Relaxed surfaces of BiTaO5 (Cc)

Miller indices refer to the conventional cell with roughly a = 13.1 Å, b = 5.0 Å, c = 5.7 Å, beta = 104.3°. A slab's termination, or an adsorbate's site, needn't be the most stable one. Unless it was free, the lattice is the bulk crystal's, which may come from another functional.

A (001) slab (4 Bi, 20 O and 4 Ta atoms), relaxed in r2SCAN with the first 11 atoms held:
28
Lattice="4.9499 0 0 2.475 6.6409 0 0 0 25.5296" pbc="T T F"
O 2.02 5.41 11.248
Ta 6.173 3.426 11.829
O 5.449 1.729 11.96
Bi 3.75 6.422 12.042
O 4.655 4.503 12.656
O 2.967 0.638 12.874
O 2.245 3.549 13.378
O 2.93 6.075 13.96
Ta 3.727 4.091 14.541
O 4.451 2.394 14.672
Bi 3.675 0.446 14.754
O 3.035 4.444 7.148
O 4.331 4.337 7.749
O 2.255 3.628 8.051
O 4.278 1.292 8.747
Ta 3.794 2.969 9.197
Bi 6.144 5.828 9.204
O 5.232 3.818 10.088
O 4.382 6.551 10.12
O 2.672 2.815 10.674
O 5.314 5.056 15.339
O 2.094 1.235 15.771
O 2.976 4.217 16.3
O 4.537 0.036 16.613
Ta 6.142 4.582 17.021
Bi 1.302 0.817 17.602
O 5.659 2.887 17.56
O 5.472 5.574 18.357

A (010) slab (10 Bi, 50 O and 10 Ta atoms), relaxed in r2SCAN:
70
Lattice="5.5842 0 0 2.4213 12.8997 0 0 0 30.3388" pbc="T T F"
O 5.44 6.221 8.181
O 0.77 3.141 8.416
Bi 5.078 8.45 8.92
Ta 5.9 4.852 9.275
O 5.598 2.742 9.586
O 3.328 7.705 9.706
O 4.268 10.299 9.923
O 1.879 5.351 10.058
O 1.567 0.037 10.588
O 4.591 5.059 10.635
O 2.804 2.865 10.693
O 6.177 8.147 10.663
Bi 1.154 1.89 11.426
Ta 4.288 11.308 11.45
Ta 3.021 4.59 11.532
Bi 2.421 8.062 11.511
O 4.928 1.28 12.12
O 4.092 9.099 12.293
O 5.908 11.392 12.323
O 1.182 3.905 12.418
O 2.662 6.29 12.41
O 2.909 11.376 12.768
O 2.169 1.178 13.122
O 4.041 3.853 13.072
O 5.495 6.403 13.16
O 6.947 9.062 13.17
Bi 3.935 1.825 13.877
Ta 5.792 4.736 13.93
Ta 7.028 11.114 13.917
Bi 5.144 8.292 13.963
O 6.786 12.801 14.618
O 5.704 2.617 14.731
O 3.365 7.673 14.699
O 1.744 4.983 14.929
O 5.322 10.355 14.868
O 4.536 4.983 15.41
O 2.53 10.355 15.471
O 2.912 2.617 15.608
O 6.157 7.673 15.639
O 3.994 12.801 15.721
Ta 3 4.736 16.409
Bi 2.351 8.292 16.376
Ta 4.236 11.114 16.422
Bi 1.143 1.825 16.462
O 4.961 1.178 17.217
O 2.703 6.403 17.179
O 4.155 9.062 17.169
O 1.249 3.853 17.267
O 5.701 11.376 17.571
O 3.974 3.905 17.921
O 5.454 6.29 17.929
O 6.884 9.099 18.046
O 3.115 11.392 18.016
O 2.136 1.28 18.218
Ta 5.813 4.59 18.807
Bi 5.213 8.062 18.828
Bi 3.946 1.89 18.913
Ta 7.08 11.308 18.889
O 5.596 2.865 19.646
O 1.799 5.059 19.704
O 3.384 8.147 19.676
O 4.359 0.037 19.75
O 4.671 5.351 20.281
O 7.06 10.299 20.416
O 6.12 7.705 20.633
O 2.806 2.742 20.753
Ta 3.108 4.852 21.064
Bi 2.286 8.45 21.419
O 3.562 3.141 21.923
O 2.648 6.221 22.158

A (111) slab (16 Bi, 80 O and 16 Ta atoms), relaxed in r2SCAN with the first 44 atoms held:
112
Lattice="7.4623 0 0 0.9165 14.1445 0 0 0 28.4127" pbc="T T F"
O 7.088 0.512 11.736
O 6.957 3.402 11.716
O 7.546 7.584 11.736
O 7.415 10.474 11.716
O 2.023 2.019 12.121
O 2.481 9.091 12.121
O 1.611 5.158 12.507
Ta 1.884 6.988 12.479
Ta 5.633 6.996 12.499
O 2.069 12.23 12.507
Ta 2.342 14.06 12.479
Ta 6.092 14.069 12.499
O 4.215 3.86 12.733
O 4.673 10.932 12.733
O 3.809 6.872 12.832
O 4.267 13.944 12.832
Bi 6.095 3.526 13.536
O 6.321 5.611 13.514
Bi 6.553 10.598 13.536
O 6.779 12.684 13.514
Bi 2.413 3.549 13.587
Bi 2.871 10.621 13.587
O 5.389 1.452 13.827
O 5.848 8.524 13.827
O 0.956 0.418 14.206
O 1.414 7.491 14.206
O 0.536 3.057 14.43
O 0.995 10.13 14.43
O 2.909 2.031 15.114
O 2.778 4.922 15.094
O 3.368 9.103 15.114
O 3.237 11.994 15.094
O 5.306 3.538 15.499
O 5.765 10.61 15.499
Ta 0.996 1.444 15.877
Ta 4.709 1.435 15.858
O 4.894 6.678 15.885
Ta 1.455 8.516 15.877
Ta 5.167 8.507 15.858
O 5.352 13.75 15.885
O 7.498 5.379 16.112
O 7.957 12.452 16.112
O 6.634 1.319 16.21
O 7.092 8.392 16.21
O 3.677 5.66 5.74
O 3.566 6.85 5.821
O 2.553 13.155 6.255
O 1.932 5.35 6.837
O 1.813 6.69 6.926
O 2.518 12.003 6.988
O 1.523 0.043 7.141
O 4.069 6.055 8.521
O 4.556 13.081 8.528
O 7.432 5.991 8.85
O 7.904 13.042 8.831
Ta 2.018 5.912 8.894
Ta 2.469 12.953 8.906
O 0.65 1.958 9.098
O 5.541 3.498 9.105
O 1.131 8.984 9.084
O 6.006 10.538 9.107
Ta 5.665 5.353 9.217
Ta 6.138 12.399 9.22
O 2.136 4.285 9.628
O 2.596 11.343 9.688
Bi 2.662 2.146 10.053
Bi 3.141 9.222 10.056
Bi 6.563 2.037 10.306
Bi 7.043 9.099 10.301
O 2.357 6.999 10.416
O 2.813 14.086 10.403
O 4.783 1.245 10.842
O 5.254 8.319 10.845
O 5.509 5.709 10.964
O 5.984 12.779 10.966
Bi 1.915 5 16.894
O 2.129 7.147 16.889
Bi 2.402 12.256 16.914
O 1.725 0.136 16.991
O 1.203 2.949 17.137
Bi 5.714 5.111 17.091
Bi 6.144 12.204 17.085
O 1.734 9.999 17.18
O 4.233 1.908 17.542
O 4.7 9.035 17.564
O 3.777 4.615 17.784
O 4.209 11.693 17.817
O 6.167 3.489 18.468
O 6.677 10.567 18.579
O 5.893 6.366 18.718
O 6.406 13.463 18.669
O 1.078 5.062 18.764
O 1.501 12.111 18.819
Ta 1.061 9.941 18.935
Ta 4.272 2.922 19.32
Ta 0.512 3.034 19.341
O 0.656 8.234 19.343
Ta 4.687 10.001 19.4
O 2.403 2.759 19.505
O 0.159 1.184 19.574
O 2.761 9.956 19.772
O 3.622 13.988 20.002
O 3.013 6.888 20.324
O 4.9 1.608 20.389
Bi 1.064 6.342 20.426
O 5.316 8.673 20.423
Bi 1.711 13.573 20.395
O 4.368 4.345 20.528
O 5.002 11.417 20.535
Bi 4.983 6.361 20.622
Bi 5.541 13.548 20.579
O 7.713 3.895 20.894

A (100) slab (4 Bi, 20 O and 4 Ta atoms), relaxed in r2SCAN with the first 12 atoms held:
28
Lattice="4.9499 0 0 0 5.5842 0 0 0 26.583" pbc="T T F"
O 0.492 0.527 11.255
O 4.458 3.319 11.255
Bi 1.2 2.307 11.889
Bi 3.75 5.1 11.889
O 2.93 1.296 12.683
O 2.02 4.088 12.683
O 0.295 2.447 13.9
O 4.655 5.239 13.9
Ta 3.727 1.388 14.748
Ta 1.223 4.18 14.748
O 2.245 0.129 14.998
O 2.705 2.921 14.998
O 2.457 1.33 7.471
O 2.493 4.123 7.471
O 4.924 1.381 8.145
O 0.026 4.173 8.145
Ta 1.352 2.733 8.238
Ta 3.598 5.525 8.238
O 1.933 2.715 9.99
O 3.017 5.508 9.99
O 4.461 1.129 16.429
O 0.489 3.921 16.429
O 2.012 1.816 18.107
O 2.938 4.608 18.107
Bi 3.822 0.867 18.39
Bi 1.128 3.659 18.39
O 4.568 2.549 19.313
O 0.382 5.342 19.313
